Relaxed surfaces of BaPdN4H2O9 (P21/c)

Miller indices refer to the conventional cell with roughly a = 10.8 Å, b = 7.7 Å, c = 14.6 Å, beta = 129.0°. A slab's termination, or an adsorbate's site, needn't be the most stable one. Unless it was free, the lattice is the bulk crystal's, which may come from another functional.

A (011) slab (8 Ba, 16 H, 32 N, 72 O and 8 Pd atoms), relaxed in r2SCAN with the first 82 atoms held:
136
Lattice="10.6214 0 0 1.7394 13.3187 0 0 0 31.8073" pbc="T T F"
N 8.657 1.615 12.211
O 1.739 3.006 12.218
Ba 9.887 6.766 12.188
O 4.955 3.345 12.251
N 4.216 8.064 12.517
O 10.503 11.514 12.533
O 7.178 5.628 12.674
O 5.183 11.965 12.916
O 1.858 6.079 13.056
N 8.144 9.529 13.073
O 5.666 0.929 13.339
O 8.883 1.269 13.372
N 1.964 2.659 13.379
Ba 2.473 10.827 13.402
O 2.484 1.553 13.597
O 3.697 8.257 13.628
N 9.931 11.597 13.625
N 5.874 11.317 13.722
Pd 7.905 11.468 13.683
O 9.74 4.366 13.825
O 7.919 8.569 13.812
O 11.136 8.721 14.118
N 6.106 0.121 14.181
Ba 6.914 3.431 14.473
O 5.299 10.557 14.507
O 10.589 11.699 14.667
N 10.315 3.906 14.816
O 4.409 4.924 14.835
H 1.818 0.301 14.91
Pd 1.725 3.924 14.971
N 3.75 3.915 15.113
O 2.978 12.873 15.126
O 6.606 0.541 15.217
O 10.196 7.107 15.152
N 10.696 8.224 15.174
H 4.362 7.479 15.267
O 4.322 2.866 15.425
H 7.299 6.683 15.471
H 9.502 0.396 15.726
O 9.624 3.385 15.71
O 7.419 5.773 15.766
O 4.942 7.546 16.041
O 2.737 9.934 16.098
H 2.858 12.923 16.081
H 5.061 6.636 16.337
O 8.039 10.453 16.382
H 7.999 5.839 16.541
N 1.665 5.094 16.633
O 5.754 12.777 16.59
O 9.383 0.446 16.682
O 2.165 6.212 16.655
N 8.61 9.403 16.695
Pd 10.636 9.395 16.836
H 10.542 13.018 16.897
O 7.952 8.394 16.973
N 2.046 9.413 16.991
O 1.772 1.619 17.141
O 7.062 2.762 17.3
Ba 5.446 9.887 17.334
N 6.255 13.198 17.626
O 1.225 4.598 17.69
O 4.442 4.75 17.995
O 2.621 8.952 17.982
Pd 4.456 1.85 18.124
N 6.487 2.001 18.085
N 2.43 1.721 18.182
O 8.664 5.062 18.18
O 9.877 11.766 18.211
Ba 9.887 2.492 18.405
N 10.397 10.66 18.428
O 3.478 12.05 18.436
O 6.695 12.39 18.468
N 4.216 3.79 18.734
O 10.503 7.239 18.751
O 7.178 1.354 18.891
O 5.183 7.69 19.134
O 1.858 1.805 19.274
N 8.144 5.255 19.29
Ba 2.473 6.553 19.62
O 7.405 9.974 19.557
O 10.622 10.313 19.589
N 3.703 11.703 19.597
O 10.496 11.562 8.654
H 4.663 11.237 9.48
H 6.177 11.402 9.719
N 11.101 11.783 9.683
O 5.346 11.888 9.667
O 1.031 1.07 10.062
O 6.436 1.12 10.082
O 11.921 10.987 10.168
H 10.519 4.144 10.343
O 4.033 3.745 10.365
N 6.982 0.089 10.499
O 9.705 4.586 10.605
Pd 9.02 0.155 10.77
O 8.022 12.431 10.802
N 0.436 0.362 10.871
H 9.095 3.874 10.862
O 1.773 6.157 10.916
O 7.057 7.017 11.059
Ba 3.802 0.853 11.171
N 4.521 4.16 11.407
O 2.848 13.066 11.729
O 4.379 9.016 11.754
Pd 4.467 6.132 11.914
N 6.493 6.283 11.856
O 8.12 2.718 11.996
N 2.433 6.074 11.96
O 8.682 9.345 11.975
O 3.679 3.974 19.832
N 9.928 7.244 19.847
O 4.241 10.601 19.811
Pd 7.894 7.187 19.894
N 5.867 7.036 19.952
O 9.512 0.252 20.078
O 7.982 4.302 20.053
N 7.84 9.158 20.401
Ba 8.559 12.466 20.636
O 5.303 6.302 20.749
O 10.587 7.161 20.891
H 3.266 9.445 20.945
N 11.925 12.957 20.936
O 4.338 0.888 21.005
Pd 3.34 13.163 21.038
O 2.656 8.732 21.203
N 5.379 13.23 21.309
O 8.328 9.574 21.442
H 1.841 9.175 21.465
O 0.44 2.332 21.64
O 5.925 12.199 21.725
O 11.33 12.249 21.746
O 7.015 1.431 22.141
N 1.26 1.536 22.124
H 6.184 1.917 22.088
H 7.698 2.081 22.328
O 1.864 1.757 23.153

A (12-1) slab (12 Ba, 24 H, 48 N, 108 O and 12 Pd atoms), relaxed in r2SCAN with the first 80 atoms held:
204
Lattice="11.1124 0 0 -3.325 22.2964 0 0 0 28.0737" pbc="T T F"
O -1.006 9.262 11.912
O 5.381 3.704 11.957
H 3.036 14.682 12.042
O 5.553 18.109 11.966
Ba 4.475 20.883 12.08
O 0.604 1.401 12.171
Ba 3.313 1.413 12.444
O 7.183 20.895 12.353
H 4.751 7.614 12.481
H 0.026 2.071 12.568
O 2.235 4.187 12.557
N 0.86 12.041 12.646
O 8.794 13.034 12.611
O 2.406 18.592 12.566
O 8.371 4.392 12.827
O -0.208 6.261 12.816
O -1.038 20.984 12.842
N 7.878 15.989 12.949
Ba 8.038 7.186 12.996
H 7.74 21.348 12.996
N -0.603 9.498 13.053
O 7.197 10.112 13.074
O 6.179 0.815 13.173
O 5.329 7.351 13.214
N 5.585 17.804 13.172
Pd 1.279 10.208 13.43
O 0.828 13.044 13.381
O 4.153 10.248 13.513
O 2.437 7.594 13.648
O -2.235 15.87 13.646
N 2.003 19.137 13.596
O 5.804 13.058 13.719
Pd 6.004 15.892 13.735
N -0.269 20.742 13.78
N 7.781 4.048 13.856
O 3.424 14.713 13.935
O -0.362 3.253 14.047
H 4.773 7.411 13.999
O -1.301 9.171 14.027
N 3.153 10.783 13.974
O 5.315 18.676 14.003
N 6.297 1.641 14.1
H 4.677 5.014 14.074
O 0.81 16.045 14.071
O 2.701 20.009 14.139
N 1.669 8.377 14.217
N 6.394 13.979 14.294
Pd 0.121 18.829 14.339
O 7.012 4.831 14.425
O -2.753 18.851 14.428
O 0.321 21.663 14.354
N 4.122 15.584 14.478
O 5.297 2.177 14.561
Pd 8.171 2.217 14.643
O 5.297 21.677 14.692
O 4.12 5.074 14.859
O 3.271 11.61 14.901
N 0.54 16.917 14.902
O 2.253 2.312 15
N 10.053 2.927 15.021
Ba 1.412 5.239 15.078
H -1.615 13.373 15.078
N -1.753 18.732 15.125
O 1.079 8.033 15.247
O 7.162 13.737 15.232
O 9.658 6.164 15.258
N 8.59 0.384 15.428
O 7.215 8.237 15.516
H 9.423 10.354 15.505
O 3.719 16.129 15.507
O -2.669 21.687 15.462
H 4.699 4.811 15.592
Ba 6.137 11.011 15.629
O -1.058 13.826 15.721
O 8.845 11.023 15.903
Ba 1.65 13.838 15.994
H 3.089 20.039 16.031
O 4.069 8.72 16.116
O 0.572 16.612 16.107
O 10.456 3.162 16.161
O -1.331 21.702 8.105
H 9.009 6.424 8.295
O 8.848 7.383 8.33
O 9.65 4.541 8.508
O 6.665 5.43 8.569
O 3.779 6.775 8.693
H 9.685 7.721 8.699
Ba 6.285 8.147 8.76
O -2.276 17.964 8.81
O 6.641 14.252 9.128
O 0.262 8.401 9.193
N -0.92 21.609 9.242
N 9.542 3.745 9.442
O 4.866 10.421 9.414
N -2.205 18.987 9.51
H 2.924 17.477 9.642
N 7.055 5.226 9.722
O 3.664 16.855 9.7
Ba 6.336 16.954 9.673
O 10.516 3.186 9.933
N 3.525 6.907 9.894
Pd -0.349 19.801 9.923
O 2.422 0.261 10.035
O 7.777 0.504 10.029
N 1.146 8.288 10.044
O 2.518 19.873 9.965
O 7.86 19.395 10.052
Pd 7.697 3.377 10.223
N 4.795 11.361 10.22
N 6.131 13.849 10.185
H 3.29 16.082 10.165
O 0.824 17.126 10.18
O 3.746 11.952 10.413
N 1.521 20.44 10.427
O 2.695 3.736 10.527
O 6.998 6.17 10.54
O 1.758 9.251 10.482
O 9.044 13.235 10.493
O 5.203 2.059 10.586
O 4.368 7.489 10.611
N 8.191 1.458 10.709
Pd 1.704 6.438 10.716
N 0.078 17.968 10.704
H 2.915 13.766 10.84
O 5.395 14.615 10.828
O 9.964 6.38 10.908
N 5.839 3.025 11.027
Pd 6.556 12.029 10.995
O 7.063 9.227 11.142
O 2.571 14.605 11.191
H 0.312 1.385 11.251
O 1.663 21.279 11.329
N 2.29 4.542 11.35
O 0.577 12.185 11.461
N 8.386 12.829 11.462
N -0.12 6.287 11.572
Ba -0.209 14.904 11.685
O 8.006 16.034 11.695
O -0.558 17.655 11.726
H 7.797 20.49 11.726
O 8.813 1.221 11.754
N 6.977 10.236 11.871
N 2.473 2.189 16.202
O 0.637 11.204 16.319
H -1.672 14.231 16.348
O 6.683 17.066 16.348
O -1.881 18.687 16.378
Ba 6.334 19.818 16.388
N 9.57 6.137 16.502
O 8.873 0.24 16.613
N -2.261 21.892 16.612
N 7.16 7.883 16.723
O 4.462 13.442 16.745
H 9.138 11.04 16.823
O 2.387 3.198 16.932
O 3.554 20.116 16.883
N 3.611 9.4 17.047
Pd 2.894 0.396 17.078
O -0.514 6.045 17.166
O 0.73 20.106 17.246
H 3.21 20.955 17.234
Pd 7.746 5.987 17.358
N 1.259 10.966 17.365
N 6.047 16.753 17.369
O 5.082 4.936 17.463
O 2.452 6.255 17.533
O 6.755 8.689 17.546
O 4.247 10.365 17.488
O 7.692 3.174 17.592
N 4.604 14.282 17.647
O -2.919 21.486 17.581
O 5.704 0.473 17.661
N 4.655 1.064 17.853
Pd 1.753 9.048 17.851
O 5.301 17.595 17.893
H 2.835 18.64 17.908
N -0.006 20.873 17.889
N 8.304 4.136 18.029
O 1.673 11.921 18.044
O 7.028 12.164 18.039
O -1.735 15.326 18.022
O -1.066 9.239 18.14
O 3.607 14.848 18.109
N 5.925 5.517 18.179
Pd 6.474 14.92 18.15
N 2.395 7.199 18.352
H 3.201 17.244 18.432
Ba -0.211 17.768 18.401
O 2.461 17.866 18.374
N -0.092 8.679 18.631
N 8.33 15.734 18.564
O 4.584 2.004 18.659
N 7.045 13.112 18.832
O 9.188 4.024 18.88
O -0.516 20.469 18.945
Ba 3.165 4.278 19.314
O 8.401 16.757 19.264
H -0.235 4.704 19.375
O 5.671 5.65 19.381
O 2.785 6.994 19.505
O -0.2 7.884 19.566
O 0.602 5.042 19.743
H 0.441 6.001 19.779
O 7.456 13.019 19.968

A (12-1) slab (20 Ba, 40 H, 80 N, 180 O and 20 Pd atoms), relaxed in r2SCAN with the first 82 atoms held:
340
Lattice="11.1124 0 0 -3.325 22.2964 0 0 0 35.1736" pbc="T T F"
O 7.215 8.237 15.516
H 9.423 10.354 15.505
O 3.719 16.129 15.507
O -2.669 21.687 15.462
H 4.699 4.811 15.592
Ba 6.137 11.011 15.629
O -1.058 13.826 15.721
O 8.845 11.023 15.903
Ba 1.65 13.838 15.994
H 3.089 20.039 16.031
O 4.069 8.72 16.116
H -1.636 14.496 16.118
O 0.572 16.612 16.107
N 2.523 2.17 16.196
O 10.456 3.162 16.161
O 0.625 11.112 16.392
O 6.708 16.817 16.377
O -1.871 18.685 16.366
N 9.54 6.117 16.499
H -1.71 11.477 16.546
Ba 6.375 19.611 16.546
O 8.86 0.241 16.624
N -2.266 21.923 16.603
N 7.248 7.933 16.722
O 4.517 13.24 16.722
O 3.667 19.775 16.764
O 2.49 3.172 16.931
Pd 2.942 0.337 16.98
O 5.815 0.376 17.063
N 3.666 9.265 17.146
O -0.572 5.998 17.196
O 0.775 20.019 17.198
O 7.467 3.186 17.269
Pd 7.667 6.02 17.285
N 1.394 10.871 17.33
N 6.119 16.472 17.406
N 4.815 0.912 17.524
O 5.087 4.841 17.485
H 3.11 19.836 17.549
O 2.472 6.173 17.62
O 6.978 8.805 17.553
N 4.635 14.066 17.649
O -2.024 15.678 17.597
H 3.015 17.439 17.624
O -2.963 21.596 17.577
O 4.363 10.137 17.689
N 8.056 4.107 17.844
N 0.006 20.802 17.767
Pd 1.783 8.958 17.889
O 1.983 11.792 17.904
N 5.784 5.713 18.028
O -1.09 8.98 17.978
O 5.35 17.256 17.975
O 3.635 14.602 18.111
O 6.96 11.806 18.242
Pd 6.508 14.641 18.193
O 2.458 17.499 18.409
O 4.933 1.738 18.451
N 2.202 7.045 18.452
O 0.59 14.737 18.55
H 0.048 3.501 18.627
N 8.391 15.352 18.571
Ba -0.25 17.664 18.627
N -0.09 8.861 18.675
O 8.825 3.866 18.782
O 7.996 18.589 18.808
O -0.583 20.458 18.797
O -1.006 11.816 19.012
N 6.927 12.808 18.978
H -0.026 0.482 19.055
O 5.381 6.258 19.057
H 3.036 17.236 19.142
O 5.553 20.662 19.066
Ba 7.8 1.14 19.179
O 0.604 3.955 19.271
O 10.508 1.152 19.453
Ba 3.313 3.967 19.544
H 4.751 10.167 19.581
H 0.026 4.624 19.668
O 2.235 6.741 19.657
O -2.319 15.587 19.711
O 2.406 21.145 19.666
O -1.276 21.659 7.966
H 8.995 6.44 8.269
O 8.829 7.398 8.301
O 9.614 4.624 8.491
O 6.512 5.442 8.625
O 3.665 7.028 8.61
H 9.661 7.745 8.67
Ba 6.286 8.173 8.755
O -2.17 17.776 8.899
O 6.702 14.322 9.044
N -0.899 21.578 9.115
O 0.199 8.471 9.217
N -2.166 18.944 9.345
N 9.53 3.818 9.416
O 4.877 10.413 9.371
Ba 6.348 17.046 9.644
O 7.861 19.496 9.562
N 7.012 5.225 9.734
O 3.673 16.884 9.72
H 2.923 17.496 9.688
N 3.489 6.957 9.829
O 2.441 0.257 9.883
O 7.891 0.504 9.948
O 10.537 3.293 9.891
Pd -0.353 19.785 9.855
N 1.107 8.346 10.038
O 2.512 19.897 10.011
N 4.824 11.393 10.135
N 6.175 13.894 10.078
Pd 7.686 3.364 10.159
H 3.315 16.092 10.165
O 0.856 17.143 10.205
O 3.775 11.982 10.323
O 5.211 1.955 10.356
O 9.106 13.281 10.412
N 1.492 20.457 10.426
O 2.71 3.805 10.505
O 7.077 6.167 10.549
O 1.735 9.3 10.472
N 8.22 1.473 10.64
O 4.426 7.292 10.585
Pd 1.688 6.5 10.682
O 5.412 14.632 10.722
N 0.07 17.975 10.688
H 2.978 13.764 10.805
N 5.834 2.875 10.888
Pd 6.6 12.069 10.872
O 9.965 6.402 10.95
H 0.133 1.924 11.085
O 7.102 9.237 11.105
O 2.604 14.58 11.175
N 2.307 4.623 11.317
O 1.6 21.328 11.307
N 8.427 12.857 11.355
N -0.105 6.312 11.589
O 0.487 12.137 11.553
O 7.994 16.035 11.615
O 8.767 1.278 11.741
Ba -0.152 14.921 11.723
O -0.594 17.665 11.69
N 7.016 10.286 11.778
O 0.478 1.536 11.908
O 5.371 3.438 11.895
O -1.017 9.205 12.016
H 3.084 14.673 12.019
O 5.668 18.228 11.961
Ba 4.408 20.998 12.143
H 7.483 22.091 12.088
Ba 3.23 1.424 12.233
O 7.108 21.203 12.252
O 2.261 4.286 12.531
H 4.774 7.387 12.528
O 8.809 13.026 12.519
H 7.871 20.659 12.482
H 0 2.037 12.593
O 2.419 18.524 12.634
N 0.838 11.985 12.712
O 8.426 4.355 12.846
O -0.168 6.245 12.837
O -1.118 20.913 12.781
N 7.87 15.988 12.866
Ba 8.095 7.149 13.036
O 7.223 10.223 12.984
N -0.589 9.448 13.139
O 6.12 0.775 13.194
O 5.411 7.254 13.245
N 5.617 17.876 13.162
O 4.188 10.304 13.446
Pd 1.304 10.161 13.455
O 0.899 13 13.461
O 2.48 7.556 13.602
O 5.772 13.1 13.647
O -2.248 15.834 13.555
N 1.98 19.122 13.615
Pd 5.999 15.939 13.689
N -0.33 20.725 13.714
O 3.395 14.825 13.848
N 7.802 4.012 13.852
H 4.924 6.764 13.925
N 3.181 10.782 13.952
O 5.31 18.723 13.995
N 6.255 1.636 14.087
O -0.341 3.124 14.053
H 4.6 4.523 14.099
O -1.277 9.154 14.135
O 0.809 16.047 14.076
N 1.731 8.331 14.2
N 6.366 14.011 14.224
O 2.661 20.012 14.152
O 0.254 21.671 14.242
Pd 0.089 18.832 14.325
O 7.025 4.794 14.41
N 4.112 15.645 14.448
O -2.793 18.845 14.444
O 5.263 2.204 14.524
Pd 8.145 2.184 14.644
O 5.173 21.627 14.739
O 4.179 5.034 14.802
O 3.299 11.596 14.897
N 0.532 16.923 14.907
O 2.271 2.306 14.998
N 10.053 2.87 15.034
Ba 1.41 5.214 15.011
N -1.776 18.734 15.123
O 1.163 7.977 15.242
H -1.636 13.286 15.17
O 7.14 13.775 15.156
O 9.66 6.145 15.257
N 8.531 0.358 15.44
N 0.919 14.62 19.733
O 8.287 7.001 19.931
O -0.21 8.833 19.917
O 2.31 1.203 20.017
H -0.026 1.692 20.004
N -0.603 12.108 20.139
N 7.901 18.541 20.05
Ba 8.04 9.764 20.163
O 7.179 12.672 20.176
O 6.151 3.382 20.277
N 5.593 20.352 20.266
O 5.271 9.944 20.372
O 0.952 15.647 20.434
Pd 1.305 12.794 20.53
O 4.187 12.774 20.65
O -2.194 18.43 20.729
N 2.013 21.63 20.726
O 2.425 10.184 20.763
Pd 6.036 18.443 20.849
N 3.084 0.967 20.949
O 5.871 15.603 20.931
O -0.386 5.824 21.038
N 7.719 6.647 20.974
O 3.464 17.263 21.022
H 4.85 10.454 21.075
O -1.321 11.854 21.121
N 3.195 13.342 21.086
O 5.316 21.227 21.097
N 6.269 4.196 21.222
H 4.526 8.214 21.249
O 0.815 18.551 21.179
O 6.055 0.153 21.325
N 1.648 10.966 21.321
O 3.677 1.878 21.526
N 6.455 16.55 21.46
Pd 0.126 21.335 21.485
O 6.97 7.422 21.571
N 4.145 18.152 21.559
O -2.74 21.441 21.619
O 8.551 1.978 21.713
O 5.262 4.674 21.728
Pd 8.146 4.817 21.718
O 4.039 7.724 21.929
N 10.039 5.53 22.034
O 3.33 14.203 21.98
N 0.508 19.398 22.012
Ba 1.355 7.829 22.138
O 2.227 4.755 22.19
O 9.618 8.733 22.337
O 1.024 10.623 22.328
N -1.745 21.286 22.307
O 7.243 16.361 22.393
N 8.612 2.993 22.461
O 3.706 18.75 22.539
H 4.676 7.591 22.646
O 7.189 10.692 22.643
H -1.663 12.941 22.581
O 0.641 1.952 22.654
H -1.746 16.615 22.692
Ba 6.22 13.554 22.941
O -0.983 16.071 22.922
Ba 1.717 16.276 23.03
H -1.358 15.184 23.085
H 6.366 0.305 23.155
O -0.645 5.773 23.158
O 0.457 19.047 23.213
O 4.079 11.54 23.279
O 8.972 13.442 23.266
N 2.434 4.692 23.396
O 0.683 13.7 23.433
Ba 9.602 0.057 23.45
O 6.718 19.61 23.483
O 8.962 2.841 23.621
N 9.555 8.666 23.585
O -1.869 21.24 23.558
N 1.023 2.121 23.818
N 7.143 10.355 23.857
O 4.525 15.947 23.867
O 6.846 0.398 23.998
O 2.348 5.741 24.069
H -1.796 13.054 24.089
O -0.515 8.576 24.223
Pd 2.85 2.909 24.301
N 3.616 12.103 24.285
H 6.472 1.214 24.368
O 4.038 0.346 24.452
Pd 7.762 8.478 24.492
N 1.23 13.505 24.533
N 6.055 19.3 24.486
O 5.024 7.686 24.589
O 2.373 8.811 24.625
O 7.714 5.678 24.701
O 6.74 11.173 24.669
N 4.633 16.818 24.747
O 0.344 1.697 24.761
O 4.239 13.023 24.818
O 5.675 2.996 24.851
N 4.626 3.585 25.038
Pd 1.764 11.614 25.014
O 5.269 20.131 24.968
H 2.81 21.182 25.009
N 3.275 1.084 25.095
N 8.343 6.632 25.136
O 1.559 14.474 25.225
O 3.613 17.378 25.163
N 5.961 8.021 25.345
O -1.087 11.685 25.283
O 7.009 14.721 25.291
Pd 6.478 17.49 25.318
N 2.438 9.753 25.44
H 3.202 19.778 25.485
Ba -0.223 20.228 25.529
O 2.452 20.39 25.454
O -1.736 17.778 25.611
O 4.573 4.565 25.803
N -0.08 11.16 25.757
N 8.291 18.33 25.829
O 9.251 6.507 25.957
O 2.748 0.656 26.13
N 7.024 15.696 26.059
O -2.817 19.498 26.275
Ba 3.164 6.805 26.419
H -0.211 7.233 26.503
O 2.938 9.536 26.549
O 5.785 7.95 26.563
O -0.164 10.354 26.682
O 0.621 7.58 26.873
H 0.455 8.538 26.904
O 7.401 15.616 27.207

A (001) slab (4 Ba, 8 H, 16 N, 36 O and 4 Pd atoms), relaxed in r2SCAN with the first 24 atoms held:
68
Lattice="7.545 0 0 0 10.6214 0 0 0 26.8896" pbc="T T F"
O 1.755 0.119 11.354
O 3.874 2.669 11.41
Ba 0.65 8.148 11.427
O 4.161 5.679 12.637
N 5.26 10.547 12.568
N 0.186 2.477 12.684
O 6.412 10.107 12.758
O 6.578 2.702 13.056
H 4.762 6.259 13.13
H 3.402 5.56 13.219
O 6.553 6.925 13.417
O 2.9 8.456 13.388
O 4.645 0.426 13.502
O 0.992 1.957 13.472
H 4.143 3.322 13.67
H 2.783 2.623 13.76
O 0.967 6.18 13.834
O 1.133 9.396 14.132
N 7.359 6.405 14.206
O 3.384 3.203 14.253
N 2.285 8.956 14.321
Ba 6.895 0.734 15.462
O 3.671 6.213 15.48
O 5.79 8.763 15.536
O 0.934 2.474 7.899
O 4.795 10.2 7.89
H 0.013 8.775 8.29
O 2.73 10.494 8.44
H 1.506 8.959 8.456
O 0.792 8.325 8.639
O 2.59 3.591 8.693
N 3.932 10.434 8.716
N 1.527 2.934 8.838
O 5.342 2.521 9.858
O 0.044 0.107 10.058
Ba 4.327 5.092 10.084
O 3.378 7.895 10.329
O 5.489 7.802 10.543
N 4.449 8.488 10.539
N 0.91 0.723 10.676
N 4.574 1.963 10.653
Pd 0.819 2.745 10.742
Pd 4.52 10.531 10.664
N 0.653 4.774 10.797
O 7.1 5.351 10.788
O 1.674 5.488 10.847
O 5.871 3.394 16.042
O 0.445 3.531 16.101
N 6.892 4.108 16.093
Pd 6.726 6.137 16.148
N 2.971 6.919 16.236
N 6.635 8.159 16.214
Pd 3.025 8.973 16.226
O 2.056 1.08 16.346
N 3.096 0.394 16.35
O 4.167 0.987 16.561
Ba 3.218 3.79 16.806
O 7.501 8.775 16.832
O 2.204 6.361 17.032
N 6.018 5.948 18.051
O 4.955 5.291 18.197
N 3.613 9.07 18.173
O 6.753 0.557 18.251
O 4.815 9.009 18.449
H 6.039 10.545 18.434
H 7.532 0.107 18.599
O 6.611 6.408 18.99
O 2.75 9.304 19

A (21-2) slab (12 Ba, 24 H, 48 N, 108 O and 12 Pd atoms), relaxed in r2SCAN with the first 104 atoms held:
204
Lattice="11.1124 0 0 -1.6625 18.3782 0 0 0 31.2442" pbc="T T F"
O 2.253 3.471 12.207
N 2.202 9.329 12.277
O -0.208 11.618 12.446
O 2.437 13.187 12.352
N 1.669 14.156 12.361
O 0.625 17.645 12.549
H 9.402 18.031 12.463
O 10.456 4.837 12.661
N 5.784 7.997 12.704
H 4.773 13.242 12.744
O 5.087 6.972 12.767
O 5.381 9.038 13.227
N 2.523 4.048 13.264
O 2.49 5.291 13.283
O 3.646 0.697 13.387
O 2.235 9.779 13.436
O 1.079 14.472 13.4
N 8.056 6.582 13.484
O 8.371 10.102 13.537
O 7.215 14.794 13.501
N 1.394 17.991 13.453
O 7.467 5.498 13.55
O 8.622 0.904 13.655
N 8.59 2.147 13.673
O 4.069 15.536 13.71
H 4.677 11.332 14.194
N 3.666 16.576 14.233
O 4.363 17.601 14.171
O 0.656 1.358 14.277
O 8.825 6.928 14.389
H 0.048 6.542 14.474
O 9.658 12.955 14.492
N 7.781 10.418 14.576
O 7.012 11.386 14.586
O 8.86 2.724 14.731
O 0.604 7.284 14.736
H 0.026 8.061 14.672
N 7.248 15.245 14.66
O 4.12 11.836 14.799
O 6.978 16.437 14.832
Ba 1.412 12.096 14.881
Pd 2.942 3.009 14.966
O 5.815 3.089 15.01
Ba 3.313 7.453 14.952
Pd 1.783 16.756 15.017
N 1.059 2.211 15.07
N 4.815 3.793 15.076
O -1.09 16.826 15.077
O -0.362 9.881 15.192
O 4.933 5.003 15.352
H 4.699 12.046 15.549
N 9.54 13.636 15.53
H 6.414 0.344 15.696
N -0.09 17.132 15.714
O 6.179 7.387 15.892
O 0.362 2.509 16.052
N 6.297 8.598 16.169
O 5.297 9.302 16.234
N 10.053 10.179 16.175
O -0.572 13.943 16.167
Pd 7.667 14.012 16.227
Ba 7.8 4.938 16.292
Pd 8.171 9.382 16.279
Ba 9.7 0.294 16.363
O 6.992 0.555 16.446
O 2.472 14.331 16.412
O 10.508 5.106 16.508
O 2.253 9.666 16.514
H -0.026 4.329 16.572
N 2.202 15.524 16.584
O 4.1 1.004 16.658
N 3.331 1.972 16.668
H -0.048 5.848 16.77
O -0.208 17.813 16.752
O 2.287 5.462 16.855
O -0.656 11.032 16.968
N 5.784 14.192 17.011
H 6.435 1.058 17.05
O 5.087 13.167 17.074
O 5.381 15.233 17.534
N 2.523 10.243 17.571
O 2.49 11.486 17.589
O 2.742 2.288 17.707
O 3.646 6.892 17.694
O 2.235 15.974 17.743
O 8.878 2.611 17.808
N 3.056 5.808 17.76
N 8.056 12.777 17.791
O 8.371 16.297 17.844
O 7.467 11.693 17.857
O 5.731 3.352 18.017
O 8.622 7.099 17.962
N 8.59 8.342 17.98
N 5.328 4.393 18.54
O 6.026 5.418 18.477
H 4.677 17.527 18.501
O 0.656 7.553 18.583
O 8.825 13.124 18.695
O 0.208 0.772 18.799
H 0.048 12.737 18.781
N 7.781 16.613 18.883
O 7.012 17.581 18.893
N 8.91 3.061 18.967
O 8.86 8.919 19.037
O 0.598 11.081 8.033
O 0.214 15.897 8.109
N 1.34 11.445 8.919
O 1.95 12.512 8.932
N 0.79 16.374 9.051
O 1.099 17.596 9.079
O 8.293 3.752 9.159
O 4.185 9.767 9.205
O 2.849 8.086 9.311
O 7.259 8.774 9.27
N 3.129 9.297 9.549
H 4.282 6.241 9.55
O 3.979 5.495 10.087
O -0.911 13.456 10.119
N 7.763 4.164 10.174
O 6.944 5.071 10.216
O 0.702 1.345 10.335
O 9.76 6.787 10.265
H 0.14 2.136 10.421
N 7.255 9.145 10.415
H 0.138 0.58 10.515
H 4.752 5.264 10.622
Pd 1.667 10.315 10.563
O 4.16 15.307 10.636
Ba 3.345 1.178 10.732
Ba 1.393 6.232 10.744
O 7.007 10.339 10.721
O 10.001 10.722 10.741
N -0.652 14.484 10.717
Pd 1.26 15.247 10.674
O -0.338 3.844 10.798
N 3.16 16.002 10.764
O 3.322 17.21 11.09
N 9.569 7.52 11.245
H 4.744 12.745 11.312
N -0.087 11.001 11.36
O 9.565 15.003 11.437
O 6.258 1.144 11.535
N 6.345 2.383 11.729
O 5.312 3.047 11.667
H 9.311 16.689 11.722
N 10.064 4.049 11.805
O 8.849 17.553 11.83
Pd 8.195 3.21 11.914
Pd 7.665 7.843 11.924
O -0.563 7.93 11.89
Ba 8.099 12.352 12.006
O 5.356 12.94 12.033
Ba 6.064 17.172 12.113
O 2.531 8.124 12.182
O 8.581 4.266 19.062
Ba 3.386 13.596 19.131
Ba 3.013 0.038 19.238
O 4.094 17.828 19.211
Pd 3.448 4.548 19.32
Pd 2.918 9.18 19.33
O 0.563 4.46 19.355
N 1.049 8.341 19.439
O 0.601 13.215 19.414
N 4.768 10.007 19.515
H 0.139 14.079 19.522
O 5.801 9.344 19.578
O 4.854 11.246 19.709
O -0.115 15.766 19.807
N 0.087 1.389 19.884
H 4.706 18.024 19.932
N 1.543 4.87 19.999
O 6.128 13.559 20.154
O 0.338 8.546 20.446
O 1.112 1.668 20.503
O 4.106 2.051 20.523
Ba 9.72 6.159 20.5
Ba 7.767 11.212 20.512
N 6.29 14.766 20.481
N -1.011 16.284 20.528
H 6.36 7.126 20.622
O 5.29 15.461 20.608
Pd 8.19 15.521 20.57
Pd 9.445 2.076 20.681
H -0.138 11.81 20.729
N 3.858 3.245 20.829
H -0.14 10.254 20.823
O -0.702 11.046 20.909
O 1.353 5.603 20.98
O 4.168 7.319 21.029
N 3.349 8.226 21.07
O -0.751 17.312 21.125
O 7.133 6.895 21.157
N 7.984 3.093 21.695
H 6.831 6.149 21.694
O 8.263 4.304 21.933
O 6.928 2.623 22.039
O 3.854 3.616 21.974
O 2.819 8.638 22.085
O 8.351 13.173 22.165
N 8.66 14.394 22.193
N 9.772 0.945 22.325
O 7.5 18.256 22.312
O 9.236 14.871 23.135
O 10.515 1.309 23.211
